Relaxed crystal structures

CoP3 (Im-3), relaxed in r2SCAN+rVV10:
{"group": "Im-3", "cell": {"a": 7.675}, "sites": [["Co", "8c", 0.25, 0.25, 0.25], ["P", "24g", 0, 0.3476, 0.1457]]}
